Relaxed structures: Pbca HfO2(010) on P2/c NiWO4(120)

2 cells of HfO2(010) on 1 of NiWO4(120), with [100] along [001]; the film is strained by +2.8% and −2.9% in the plane and −0.2% along its normal. The learned potential PET-MAD placed the film on the substrate, for up to three pairs of terminations. DFT then relaxed up to 6 Å on each side of the interface, with the rest of the substrate held and the rest of the film rigid, and the same atoms of each slab alone.

The interface (32 Hf, 16 Ni, 128 O and 16 W atoms), relaxed in r2SCAN+rVV10:
192
Lattice="4.89 0 0 -0.0401 10.7144 0 0 0 53.76" pbc="T T F"
O 0.711 5.124 6.933
O 4.346 8.455 7.05
Ni 0.626 6.974 7.498
O 1.527 2.332 7.892
W 1.45 4.073 8.182
O 2.759 10.478 8.198
O 3.063 4.756 8.346
O 2.135 7.769 8.485
W 3.605 9.003 8.576
Ni 1.275 0.723 9.138
O 4.682 7.123 9.403
O 0.288 9.588 9.456
O 4.431 1.648 9.623
O 0.574 4.386 9.715
Ni 3.745 5.429 10.092
W 1.246 7.885 10.433
O 2.782 8.948 10.56
O 2.008 6.321 10.825
O 2.957 3.675 10.864
O 2.145 1.015 10.983
W 3.71 2.065 11.159
Ni 1.262 4.473 11.674
O 4.605 0.383 12.048
O 4.434 5.591 12.044
O 0.451 8.313 11.969
O 0.374 2.723 12.076
Ni 3.644 9.368 12.432
W 1.253 1.059 12.943
O 2.817 2.132 13.135
O 2.912 7.599 13.283
O 1.978 10.174 13.277
O 2.114 4.926 13.426
W 3.678 6 13.617
Ni 1.222 8.422 14.031
O 4.423 9.459 14.433
O 0.487 1.475 14.523
O 4.559 4.284 14.465
O 0.351 6.651 14.492
Ni 3.688 2.512 14.926
W 1.232 4.935 15.339
O 2.796 6.008 15.531
O 2.932 0.761 15.679
O 1.998 3.336 15.673
O 2.094 8.802 15.822
W 3.657 9.876 16.013
Ni 1.242 1.584 16.427
O 4.444 2.621 16.829
O 0.467 5.351 16.919
O 4.538 8.16 16.861
O 0.332 10.527 16.888
Ni 3.667 6.388 17.322
W 1.212 8.811 17.735
O 2.776 9.884 17.927
O 2.912 4.637 18.075
O 1.978 7.212 18.069
O 2.113 1.964 18.218
W 3.678 3.037 18.409
Ni 1.222 5.46 18.823
O 4.423 6.497 19.225
O 4.559 1.322 19.257
O 0.351 3.688 19.284
O 0.447 9.227 19.315
Ni 3.647 10.264 19.718
W 1.232 1.973 20.131
O 2.796 3.046 20.323
O 1.998 0.373 20.465
O 2.892 8.513 20.471
O 2.094 5.84 20.614
W 3.649 6.901 20.8
Ni 1.2 9.333 21.224
O 0.445 2.412 21.707
O 4.528 5.222 21.691
O 0.321 7.579 21.672
O 4.425 10.42 21.678
Ni 3.649 3.481 22.183
W 1.204 5.892 22.599
O 2.753 6.982 22.707
O 2.886 1.731 22.888
O 1.943 4.26 22.938
O 2.068 9.781 23.037
W 3.642 0.114 23.222
Ni 1.132 2.519 23.568
O 0.419 6.378 24.087
O 4.552 9.167 24.117
O 0.234 0.874 24.289
O 4.458 3.561 24.253
Ni 3.648 7.377 24.451
W 1.24 9.752 25.046
O 2.718 0.257 25.1
O 2.957 5.684 25.095
O 2.16 8.297 25.354
W 3.877 4.356 25.797
Ni 4.164 1.12 26.264
O 3.022 2.925 26.578
O 0.436 10.005 26.626
O 0.532 4.566 26.661
O 0.654 1.678 27.67
O 3.261 5.69 27.66
O 3.182 0.411 27.774
O 0.806 7.099 27.785
Hf 2.502 2.163 28.57
Hf 0.183 5.362 28.599
Hf 2.556 7.394 28.631
Hf 0.085 10.665 28.699
O 3.81 3.602 29.484
O 1.371 3.832 29.496
O 3.799 8.96 29.455
O 1.373 9.191 29.512
O 1.399 1.037 30.012
O 3.877 6.407 30.03
O 3.834 1.075 30.062
O 1.456 6.377 30.066
Hf 0.168 2.593 30.896
Hf 2.651 4.829 30.917
Hf 0.177 7.952 30.896
Hf 2.603 10.219 30.911
O 2.07 3.033 31.826
O 4.519 4.4 31.827
O 2.057 8.401 31.831
O 4.497 9.764 31.806
O 2.08 0.354 32.672
O 4.527 1.735 32.681
O 2.078 5.703 32.683
O 4.515 7.097 32.672
Hf 2.636 2.189 33.594
Hf 0.179 5.263 33.594
Hf 2.616 7.546 33.594
Hf 0.159 10.62 33.594
O 1.368 3.659 34.497
O 3.814 3.79 34.499
O 1.348 9.016 34.497
O 3.794 9.147 34.499
O 3.846 0.986 34.979
O 1.402 1.108 34.98
O 3.826 6.343 34.979
O 1.381 6.465 34.98
Hf 0.135 2.58 35.883
Hf 2.572 4.867 35.884
Hf 0.115 7.938 35.883
Hf 2.552 10.225 35.884
O 3.141 3.041 36.803
O 0.69 4.41 36.801
O 3.121 8.398 36.803
O 0.67 9.768 36.801
O 3.151 0.363 37.65
O 0.701 1.732 37.65
O 3.131 5.72 37.65
O 0.681 7.089 37.65
Hf 2.582 2.188 38.57
Hf 0.126 5.261 38.568
Hf 2.562 7.546 38.57
Hf 0.106 10.618 38.568
O 3.838 3.662 39.473
O 1.392 3.789 39.472
O 3.818 9.019 39.473
O 1.372 9.146 39.472
O 1.379 0.981 39.955
O 3.824 1.11 39.953
O 1.359 6.339 39.955
O 3.804 6.467 39.953
Hf 0.189 2.582 40.858
Hf 2.627 4.869 40.858
Hf 0.169 7.939 40.858
Hf 2.607 10.226 40.858
O 2.069 3.033 41.782
O 4.51 4.417 41.782
O 2.049 8.39 41.782
O 4.49 9.774 41.782
O 2.068 0.371 42.63
O 4.507 1.721 42.63
O 2.048 5.729 42.63
O 4.487 7.078 42.63
Hf 2.626 2.147 43.553
Hf 0.17 5.304 43.555
Hf 2.606 7.504 43.553
Hf 0.15 10.661 43.555
O 1.426 3.72 44.382
O 3.872 3.729 44.384
O 1.406 9.077 44.382
O 3.852 9.086 44.384
O 3.807 0.919 44.996
O 1.36 1.174 44.991
O 3.787 6.276 44.996
O 1.34 6.531 44.991
Hf 0.087 2.73 45.803
Hf 2.527 4.715 45.806
Hf 0.067 8.087 45.803
Hf 2.507 10.073 45.806
O 3.298 3.151 46.77
O 0.85 4.298 46.771
O 3.278 8.508 46.77
O 0.829 9.655 46.771

The strained slab of Pbca HfO2(010) alone (32 Hf and 64 O atoms), relaxed in r2SCAN+rVV10:
96
Lattice="4.89 0 0 -0.0401 10.7144 0 0 0 33.6" pbc="T T F"
O 3.301 0.477 7.285
O 0.855 1.66 7.281
O 3.281 5.834 7.285
O 0.835 7.017 7.281
Hf 0.113 0.077 8.225
Hf 2.554 2.06 8.222
Hf 0.093 5.434 8.225
Hf 2.533 7.417 8.222
O 3.806 3.619 9.045
O 1.361 3.88 9.046
O 3.786 8.976 9.045
O 1.341 9.237 9.046
O 1.443 1.063 9.653
O 3.889 1.077 9.653
O 1.423 6.42 9.653
O 3.868 6.435 9.653
Hf 0.186 2.645 10.476
Hf 2.622 4.854 10.476
Hf 0.166 8.003 10.476
Hf 2.602 10.211 10.476
O 2.07 3.069 11.399
O 4.51 4.428 11.398
O 2.05 8.426 11.399
O 4.49 9.785 11.398
O 2.093 0.373 12.252
O 4.534 1.767 12.253
O 2.073 5.731 12.252
O 4.513 7.124 12.253
Hf 2.64 2.213 13.168
Hf 0.183 5.287 13.168
Hf 2.62 7.57 13.168
Hf 0.163 10.644 13.168
O 1.373 3.683 14.071
O 3.819 3.814 14.073
O 1.353 9.04 14.071
O 3.799 9.171 14.073
O 3.851 1.01 14.553
O 1.406 1.132 14.554
O 3.831 6.367 14.553
O 1.386 6.489 14.554
Hf 0.14 2.604 15.457
Hf 2.576 4.892 15.457
Hf 0.12 7.962 15.457
Hf 2.556 10.249 15.457
O 3.145 3.065 16.377
O 0.695 4.435 16.375
O 3.126 8.422 16.377
O 0.674 9.792 16.375
O 3.156 0.387 17.223
O 0.706 1.756 17.224
O 3.136 5.744 17.223
O 0.686 7.113 17.224
Hf 2.587 2.213 18.143
Hf 0.131 5.285 18.142
Hf 2.567 7.57 18.143
Hf 0.111 10.642 18.142
O 3.842 3.686 19.047
O 1.397 3.813 19.046
O 3.822 9.044 19.047
O 1.376 9.17 19.046
O 1.384 1.006 19.529
O 3.829 1.134 19.527
O 1.364 6.363 19.529
O 3.809 6.492 19.527
Hf 0.193 2.606 20.432
Hf 2.632 4.893 20.432
Hf 0.173 7.963 20.432
Hf 2.612 10.25 20.432
O 2.074 3.057 21.356
O 4.514 4.441 21.355
O 2.054 8.414 21.356
O 4.494 9.798 21.355
O 2.073 0.395 22.204
O 4.512 1.745 22.204
O 2.053 5.753 22.204
O 4.492 7.102 22.204
Hf 2.631 2.171 23.127
Hf 0.175 5.328 23.129
Hf 2.611 7.528 23.127
Hf 0.154 10.685 23.129
O 1.431 3.744 23.956
O 3.877 3.753 23.957
O 1.411 9.101 23.956
O 3.857 9.11 23.957
O 3.811 0.943 24.57
O 1.365 1.198 24.564
O 3.791 6.3 24.57
O 1.345 6.556 24.564
Hf 0.091 2.754 25.377
Hf 2.531 4.739 25.38
Hf 0.071 8.111 25.377
Hf 2.512 10.097 25.38
O 3.302 3.175 26.344
O 0.854 4.322 26.344
O 3.282 8.532 26.344
O 0.834 9.679 26.344
